Relaxed surfaces of As2Sb8Al5Ga5 (P2)

Miller indices refer to the conventional cell with roughly a = 9.6 Å, b = 6.0 Å, c = 9.6 Å, beta = 90.1°. A slab's termination, or an adsorbate's site, needn't be the most stable one. Unless it was free, the lattice is the bulk crystal's, which may come from another functional.

A (20-1) slab (15 Al, 6 As, 15 Ga and 24 Sb atoms), relaxed in r2SCAN with the first 20 atoms held:
60
Lattice="6.0595 0 0 0 21.4021 0 0 0 25.1609" pbc="T T F"
Ga 4.454 14.974 11.422
Sb 6.058 0.035 11.517
Sb 6.057 4.264 11.54
Al 4.644 6.527 11.499
As 0.009 8.558 11.507
Al 4.644 10.59 11.515
Sb 6.057 12.853 11.474
Sb 6.058 17.081 11.497
Al 4.534 19.259 11.507
Ga 4.454 2.143 11.592
Al 1.618 0.111 13.644
As 3.05 2.136 13.648
Sb 3.02 6.433 13.607
Ga 1.421 8.56 13.557
Sb 3.022 10.669 13.641
Ga 1.505 12.837 13.648
Al 1.618 4.162 13.652
Sb 3.022 15.006 13.656
Ga 1.421 17.114 13.739
Sb 3.02 19.241 13.689
Sb 0.195 4.233 6.903
Sb 0.227 8.525 6.97
Sb 0.146 12.924 6.982
Sb 0.157 17.113 6.987
As 0.171 -0.001 7.09
Al 5.046 2.02 7.714
Ga 4.927 6.383 7.652
Al 4.992 10.69 7.719
Al 5.069 19.38 7.746
Ga 4.862 15.022 7.821
Ga 1.392 0.004 9.245
Ga 1.435 4.257 9.282
Al 1.547 12.961 9.28
Al 1.546 17.01 9.285
Sb 2.978 19.269 9.331
Sb 2.99 2.113 9.371
Sb 2.978 6.43 9.401
Ga 1.385 8.569 9.39
Sb 2.986 10.703 9.409
As 2.992 14.987 9.397
Sb 6.006 4.261 15.744
Sb 6.016 21.388 15.743
Ga 4.422 2.119 15.766
Sb 6.019 8.593 15.781
Sb 6.014 12.834 15.814
As 6.014 17.106 15.758
Al 4.455 6.441 15.887
Ga 4.423 10.705 15.905
Al 4.571 15.08 15.868
Al 4.57 19.134 15.881
Ga 1.827 17.075 17.33
Ga 1.945 0.002 17.437
Al 2.019 8.683 17.43
Al 2.039 12.716 17.408
Ga 1.9 4.304 17.488
As 3.206 10.699 18.065
Sb 3.242 2.154 18.177
Sb 3.184 14.983 18.166
Sb 3.155 19.183 18.176
Sb 3.198 6.463 18.262

A (12-3) slab (25 Al, 10 As, 25 Ga and 40 Sb atoms), relaxed in r2SCAN with the first 20 atoms held:
100
Lattice="14.833 0 0 4.9419 17.4852 0 0 0 23.0829" pbc="T T F"
Ga 2.414 6.137 11.423
Ga 9.82 6.139 11.422
As 0.004 0.005 11.539
As 7.425 0.012 11.547
Ga 7.399 2.501 11.514
Ga 14.823 2.494 11.51
Sb 2.446 3.487 11.545
Sb 4.921 7.02 11.522
Sb 12.329 7.022 11.513
Sb 7.437 10.452 11.538
Sb 14.852 10.463 11.541
Al 7.41 13.108 11.525
Ga 14.827 13.108 11.525
Sb 9.916 13.995 11.507
Sb 17.323 13.99 11.509
Sb 9.857 3.488 11.555
Al 10.029 16.667 11.55
Al 17.44 16.661 11.553
Al 4.885 9.68 11.661
Al 12.304 9.681 11.653
Sb 9.975 3.458 6.937
Sb 7.664 10.38 6.938
Sb 2.575 3.449 6.951
Sb 5.073 6.871 6.984
Sb 12.49 6.888 6.987
Sb 15.063 10.374 6.955
Sb 5.07 17.305 7.012
Sb 12.489 17.303 7.017
As 10.018 13.906 7.12
As 17.432 13.896 7.122
Ga 7.721 2.346 7.695
Ga 15.142 2.348 7.689
Al 5.357 9.378 7.721
Ga 12.755 9.388 7.72
Al 7.898 12.906 7.747
Al 2.739 5.938 7.846
Al 15.311 12.904 7.757
Ga 10.193 16.244 7.759
Ga 17.611 16.236 7.757
Al 10.16 5.936 7.851
Ga 11.043 13.137 9.242
Ga 18.455 13.137 9.246
Ga 3.642 2.683 9.287
Al 11.051 2.684 9.274
Al 6.255 6.214 9.309
Al 13.677 6.215 9.31
Ga 8.609 9.517 9.298
Ga 16.025 9.525 9.307
Sb 3.676 0.025 9.426
Sb 11.091 0.016 9.424
Sb 6.152 3.532 9.405
Sb 13.574 3.535 9.401
As 8.617 7.015 9.405
As 16.039 7.021 9.41
Sb 3.673 10.491 9.417
Sb 11.086 10.493 9.417
Sb 6.133 14.017 9.359
Sb 13.551 14.016 9.37
Al 6.069 16.688 9.44
Al 13.483 16.684 9.449
Sb 8.62 7.03 13.623
Sb 16.042 7.035 13.621
Ga 6.085 16.676 13.634
Ga 13.503 16.671 13.641
Sb 3.683 0.027 13.682
Sb 11.098 0.026 13.677
Sb 6.165 3.507 13.686
Sb 13.578 3.501 13.678
Ga 6.109 6.161 13.743
As 3.674 10.518 13.672
As 11.087 10.516 13.662
Ga 11.072 13.02 13.734
Ga 18.479 13.022 13.739
Sb 6.117 14.008 13.661
Sb 13.539 14.003 13.651
Al 3.631 2.694 13.846
Al 13.518 6.166 13.757
Al 8.728 9.698 13.781
Al 16.15 9.703 13.78
Al 11.043 2.69 13.853
Ga 5.194 9.4 15.238
Ga 12.608 9.404 15.229
Al 7.902 2.436 15.332
Al 15.313 2.43 15.322
Ga 2.792 5.769 15.282
Ga 10.204 5.765 15.28
Al 7.778 12.882 15.359
Al 15.192 12.881 15.357
Al 10.277 16.354 15.377
Ga 17.679 16.364 15.378
As 2.596 3.441 15.952
As 10.018 3.443 15.965
Sb 5.027 6.901 16.087
Sb 12.423 6.915 16.102
Sb 7.504 10.369 16.087
Sb 14.918 10.367 16.086
Sb 10.114 13.818 16.119
Sb 17.522 13.837 16.118
Sb 5.181 17.384 16.057
Sb 12.609 17.393 16.066

A (321) slab (25 Al, 10 As, 25 Ga and 40 Sb atoms), relaxed in r2SCAN with the first 20 atoms held:
100
Lattice="14.8325 0 0 4.9599 17.4806 0 0 0 23.0932" pbc="T T F"
Ga 7.39 13.17 11.433
Ga 14.805 13.165 11.424
Ga 7.531 2.672 11.513
Ga 14.951 2.682 11.518
As 2.472 3.493 11.544
Al 2.461 5.975 11.549
Sb 4.924 6.987 11.501
Sb 12.343 6.984 11.512
Sb 14.831 10.518 11.542
Sb 9.919 13.968 11.521
Sb 17.338 13.957 11.522
Ga 9.908 16.615 11.53
Al 17.324 16.615 11.529
Sb 0.035 0.022 11.559
Sb 7.442 0.015 11.559
As 9.883 3.487 11.552
Al 9.881 5.968 11.551
Sb 7.407 10.523 11.55
Al 12.305 9.648 11.666
Al 4.882 9.651 11.67
Sb 7.505 10.418 6.948
Sb 2.716 3.426 7.003
Sb 10.113 3.421 7.013
Sb 14.941 10.401 6.958
Sb 10.004 13.873 7.003
Sb 17.42 13.87 6.999
Sb 5.158 17.328 6.95
Sb 12.565 17.346 6.953
As 5.09 6.908 7.104
As 12.501 6.907 7.116
Ga 7.8 2.381 7.723
Al 15.234 2.374 7.724
Ga 2.946 5.946 7.722
Ga 10.356 5.938 7.731
Ga 10.26 16.382 7.711
Ga 17.676 16.379 7.705
Al 5.289 9.235 7.773
Al 12.708 9.239 7.771
Al 15.088 12.897 7.846
Al 7.671 12.903 7.857
Ga 6.137 6.185 9.233
Ga 13.556 6.193 9.241
Al 8.589 9.685 9.288
Ga 16.013 9.677 9.304
Ga 3.779 13.174 9.298
Ga 11.199 13.182 9.302
Al 6.141 16.495 9.32
Al 13.551 16.496 9.318
Sb 3.651 0.018 9.406
Sb 11.063 0.024 9.395
Al 3.6 2.697 9.442
Sb 6.151 3.536 9.404
Sb 13.569 3.54 9.398
Sb 8.651 7.017 9.39
Sb 16.069 7.02 9.383
Sb 3.7 10.519 9.435
Sb 11.12 10.525 9.434
As 6.146 14.001 9.418
As 13.566 14.002 9.408
Al 11.017 2.702 9.45
Ga 3.623 2.692 13.635
Ga 11.04 2.696 13.645
Sb 6.151 13.998 13.639
Sb 13.571 13.996 13.639
Sb 3.672 0.039 13.68
Sb 11.086 0.04 13.692
Sb 6.158 3.52 13.653
Sb 13.574 3.529 13.653
Sb 8.64 7.035 13.672
Sb 16.049 7.033 13.668
Ga 8.737 9.708 13.741
Ga 16.147 9.706 13.743
As 3.685 10.505 13.681
As 11.107 10.508 13.677
Al 6.112 6.189 13.782
Ga 13.534 6.186 13.772
Al 11.089 13.002 13.766
Al 18.504 12.997 13.774
Al 6.11 16.661 13.853
Al 13.521 16.659 13.854
Al 7.738 2.233 15.315
Al 15.157 2.243 15.316
Ga 5.229 9.437 15.255
Ga 12.641 9.434 15.263
Ga 7.823 12.893 15.328
Al 15.255 12.885 15.332
Ga 10.366 16.413 15.302
Ga 17.787 16.414 15.313
Al 2.795 5.848 15.388
Al 10.213 5.847 15.394
As 5.074 17.395 15.967
As 12.487 17.386 15.968
Sb 2.634 3.303 16.059
Sb 10.044 3.302 16.065
Sb 5.065 6.963 16.139
Sb 12.496 6.95 16.128
Sb 7.567 10.39 16.063
Sb 14.985 10.37 16.073
Sb 10.112 13.905 16.111
Sb 17.551 13.906 16.128

A (102) slab (15 Al, 6 As, 15 Ga and 24 Sb atoms), relaxed in r2SCAN with the first 20 atoms held:
60
Lattice="6.0595 0 0 0 21.4106 0 0 0 25.204" pbc="T T F"
Al 1.618 6.419 11.42
As 0.009 0 11.535
Ga 1.421 2.05 11.532
Sb 6.058 4.292 11.497
Sb 6.057 8.531 11.521
Ga 1.505 10.705 11.535
Sb 6.057 12.88 11.549
Ga 1.421 19.36 11.538
Al 1.618 14.992 11.649
Sb 6.058 17.119 11.573
Sb 3.022 19.278 13.647
Al 4.644 21.403 13.567
Sb 3.02 2.101 13.659
Al 4.534 4.283 13.675
Sb 3.02 6.466 13.692
Sb 3.022 10.699 13.704
Ga 4.454 12.933 13.67
As 3.05 14.989 13.675
Ga 4.454 17.045 13.681
Al 4.644 8.574 13.784
Sb 5.877 17.058 6.927
Sb 5.898 4.346 7.013
Sb 5.881 8.568 7.015
Sb 5.834 21.402 6.992
As 5.922 12.835 7.131
Ga 1.077 2.136 7.736
Al 1.098 19.239 7.712
Al 1.197 6.462 7.849
Ga 1.008 10.793 7.778
Ga 1.024 14.873 7.771
Ga 4.517 4.38 9.315
Ga 4.516 8.467 9.323
Al 4.67 12.826 9.253
Al 4.611 17.114 9.3
Al 4.694 0.023 9.43
Sb 3.063 2.151 9.434
As 3.078 6.426 9.407
Sb 3.067 10.693 9.381
Sb 3.07 14.947 9.411
Sb 3.076 19.3 9.439
Sb 0.04 0.034 15.803
Sb 0.044 4.29 15.839
As 0.041 8.566 15.801
Sb 0.035 12.844 15.776
Al 1.672 14.97 15.779
Sb 0.049 17.106 15.779
Ga 1.483 6.528 15.895
Ga 1.483 10.611 15.885
Ga 1.574 19.285 15.897
Al 1.644 2.152 15.964
Ga 4.059 0.105 17.45
Ga 4.038 4.193 17.436
Al 4.225 8.53 17.365
Al 4.092 12.855 17.474
Al 4.135 17.169 17.513
As 2.899 2.147 18.082
Sb 2.855 6.421 18.2
Sb 2.851 10.633 18.193
Sb 2.798 15.014 18.222
Sb 2.823 19.341 18.274
